Relaxed structures: R-3 MgPdF6(0001) on P312 SrGeTeO6(0001)

2 cells of MgPdF6(0001) on 2 of SrGeTeO6(0001), with [11-20] along [2-1-10]; the film is strained by +4.3% and +4.3% in the plane and −3.9% along its normal. The learned potential PET-MAD placed the film on the substrate, for up to three pairs of terminations. DFT then relaxed up to 6 Å on each side of the interface, with the rest of the substrate held and the rest of the film rigid, and the same atoms of each slab alone.

The interface (48 F, 8 Ge, 8 Mg, 48 O, 8 Pd, 8 Sr and 8 Te atoms), relaxed in r2SCAN+rVV10:
136
Lattice="-2.5336 4.3884 0 -7.6009 -4.3884 0 0 0 51.2" pbc="T T F"
Sr -10.077 -0.023 6.864
O -9.118 -1.751 8.019
O -7.127 -0.027 7.989
O -4.064 1.725 8.032
O -6.67 -2.678 8.062
O -4.068 -1.63 8.072
O -1.886 -0.025 8.094
Te -7.565 1.483 9.103
Ge -5.075 2.885 9.117
Ge -7.582 -1.424 9.155
Te -2.56 1.442 9.177
O -8.542 -2.694 10.213
O -6.032 -1.638 10.2
O -3.134 -0.051 10.234
O -8.235 0.005 10.206
O -5.984 1.631 10.218
O -3.509 2.743 10.238
Sr -7.599 -4.38 11.854
Sr -5.067 -0.01 11.852
O -6.648 -2.711 13.476
O -9.159 -1.664 13.476
O -4.092 -1.664 13.476
O -6.996 -0.013 13.476
O -1.929 -0.013 13.476
O -4.114 1.677 13.476
Te -5.067 -2.926 14.551
Ge -7.601 -1.463 14.551
Ge -2.534 -1.463 14.551
Te -2.534 1.463 14.551
O -8.554 -2.711 15.626
O -6.043 -1.664 15.626
O -8.206 -0.013 15.626
O -3.139 -0.013 15.626
O -6.02 1.677 15.626
O -3.509 2.724 15.626
Sr -5.067 0 17.25
Sr 0 0 17.25
O -6.648 -2.711 18.874
O -9.159 -1.664 18.874
O -4.092 -1.664 18.874
O -6.996 -0.013 18.874
O -1.929 -0.013 18.874
O -4.114 1.677 18.874
Te -5.067 -2.926 19.948
Ge -7.601 -1.463 19.948
Ge -2.534 -1.463 19.948
Te -2.534 1.463 19.948
O -8.554 -2.711 21.023
O -6.043 -1.664 21.023
O -8.206 -0.013 21.023
O -3.139 -0.013 21.023
O -6.02 1.677 21.023
O -3.509 2.724 21.023
Sr -5.07 0.005 22.649
Sr -2.533 4.385 22.641
O -6.657 -2.696 24.235
O -4.087 -1.672 24.237
O -1.941 -0.011 24.238
O -9.146 -1.663 24.28
O -7.008 -0.027 24.28
O -4.107 1.685 24.287
Te -5.088 -2.923 25.323
Ge -7.608 -1.47 25.349
Ge -2.53 -1.454 25.315
Te -2.514 1.463 25.354
O -8.482 -2.828 26.392
O -6.041 -1.618 26.37
O -8.325 -0.016 26.398
O -3.156 -0.022 26.379
O -6.017 1.674 26.375
O -3.444 2.807 26.412
Mg -0.005 0.005 27.632
Sr -5.042 0.016 27.935
F -7.046 -2.809 28.832
F -3.771 -1.681 29.01
F -9.296 -1.297 28.987
F -1.547 -0.169 28.987
F -7.051 -0.046 29.094
F -3.911 1.597 29.251
Pd -7.735 -1.503 30.08
Pd -4.844 2.932 30.209
F -6.078 -1.679 31.069
F -0.909 1.487 31.139
F -3.206 -0.068 31.204
F -8.334 -0.149 31.294
F -5.757 1.622 31.292
F -3.339 2.97 31.384
Mg -7.561 1.442 32.258
Mg -2.486 1.432 32.336
F -6.676 -3.11 33.392
F -4.356 -1.438 33.379
F -6.586 0.095 33.387
F -1.548 0.086 33.438
F -4.132 1.289 33.425
F -1.773 2.923 33.45
Pd -10.09 -0.026 34.491
Pd -5.022 -0.026 34.491
F -8.276 -3 35.573
F -5.884 -1.34 35.585
F -8.51 -0.132 35.574
F -3.443 -0.132 35.574
F -5.742 1.388 35.573
F -3.35 3.048 35.585
Mg -7.556 -1.489 36.657
Mg -5.022 2.9 36.657
F -6.602 -2.843 37.742
F -4.159 -1.639 37.732
F -6.837 0.023 37.741
F -1.77 0.023 37.741
F -4.069 1.545 37.742
F -1.626 2.749 37.732
Pd -7.556 1.437 38.825
Pd -2.489 1.437 38.825
F -5.742 -1.537 39.906
F -8.418 0.122 39.919
F -3.35 0.122 39.919
F -5.977 1.331 39.907
F -0.909 1.331 39.907
F -3.209 2.851 39.906
Mg -5.042 -0.052 40.958
Mg -10.062 -0.006 40.986
F -6.898 -2.928 42.103
F -4.088 -1.409 42.058
F -6.641 -0.143 42.082
F -9.282 -1.447 42.214
F -1.659 -0.041 42.207
F -4.201 1.421 42.189
Pd -7.482 -1.425 43.242
Pd -5.115 2.84 43.232
Mg -2.444 1.456 43.339
F -5.941 -1.528 44.236
F -8.416 -2.705 44.337
F -8.151 -0.054 44.297
F -3.236 -0.101 44.269
F -5.939 1.553 44.254
F -3.554 2.712 44.335

The strained slab of R-3 MgPdF6(0001) alone (48 F, 8 Mg and 8 Pd atoms), relaxed in r2SCAN+rVV10:
64
Lattice="-2.5336 4.3884 0 -7.6009 -4.3884 0 0 0 28.8" pbc="T T F"
F -9.013 -1.296 6.725
F -1.663 -0.263 6.74
F -6.796 -2.861 6.811
F -4.429 1.47 6.784
F -4.13 -1.49 6.869
F -6.64 -0.126 6.853
Mg -2.541 4.347 7.692
Pd -7.472 -1.429 7.847
Pd -5.104 2.833 7.841
F -8.394 -2.938 8.85
F -3.294 2.867 8.84
F -8.381 -0.016 8.882
F -5.976 -1.561 9.032
F -3.18 -0.069 8.992
F -5.915 1.539 9.011
Mg -2.529 1.412 10.028
Mg -7.529 1.467 10.071
F -6.681 -3.112 11.134
F -1.52 0.088 11.138
F -1.809 2.946 11.127
F -4.313 -1.439 11.177
F -6.619 0.08 11.171
F -4.145 1.309 11.173
Pd -10.093 -0.022 12.237
Pd -5.026 -0.022 12.237
F -8.279 -2.996 13.319
F -5.887 -1.336 13.331
F -8.513 -0.128 13.32
F -3.446 -0.128 13.32
F -5.745 1.392 13.319
F -3.353 3.052 13.331
Mg -7.559 -1.485 14.403
Mg -5.025 2.904 14.403
F -6.605 -2.839 15.488
F -4.162 -1.635 15.478
F -6.84 0.027 15.487
F -1.773 0.027 15.487
F -4.072 1.549 15.488
F -1.629 2.753 15.478
Pd -7.559 1.441 16.571
Pd -2.492 1.441 16.571
F -5.745 -1.533 17.652
F -8.421 0.126 17.665
F -3.353 0.126 17.665
F -5.98 1.335 17.653
F -0.912 1.335 17.653
F -3.212 2.855 17.652
Mg -10.065 -0.002 18.732
Mg -5.045 -0.048 18.704
F -6.901 -2.924 19.849
F -4.091 -1.405 19.803
F -6.644 -0.139 19.828
F -4.204 1.425 19.935
F -9.286 -1.443 19.96
F -1.662 -0.037 19.953
Pd -7.485 -1.421 20.988
Pd -5.118 2.844 20.978
Mg -2.447 1.46 21.085
F -5.944 -1.524 21.982
F -8.154 -0.051 22.043
F -3.239 -0.097 22.015
F -5.941 1.557 22
F -8.419 -2.701 22.083
F -3.557 2.716 22.081
